Relaxed structures: Cu3Sb with Ni on 7 of 18 Cu sites

The cell and atoms relaxed within their starting symmetry. The learned potential PET-MAD chose the sites of any additives.

The crystal (Cu11Ni7Sb6), relaxed in r2SCAN:
24
Lattice="6.3049 0.1116 -0.1796 2.8295 6.3576 0.0257 0.6535 1.5083 8.1944" pbc="T T T"
Cu 5.759 1.519 0.09
Cu 6.669 6.168 0.401
Sb 4.013 5.795 0.902
Cu 1.951 4.077 1.109
Ni 5.764 3.889 1.473
Sb 3.902 2.118 1.866
Cu 1.089 1.854 2.201
Ni 8.356 6.441 2.34
Cu 5.778 6.196 2.885
Cu 3.884 4.413 3.326
Sb 7.449 4.269 3.505
Ni 5.571 2.53 3.792
Ni 2.822 2.179 4.199
Sb 3.785 6.818 4.605
Cu 7.36 6.73 4.779
Ni 5.507 4.938 5.178
Ni 2.804 4.705 5.723
Cu 7.272 2.933 5.839
Sb 4.47 2.749 6.099
Ni 5.457 7.323 6.6
Cu 9.204 7.111 6.933
Sb 7.144 5.361 7.135
Cu 4.492 5.036 7.611
Cu 2.608 3.294 7.947
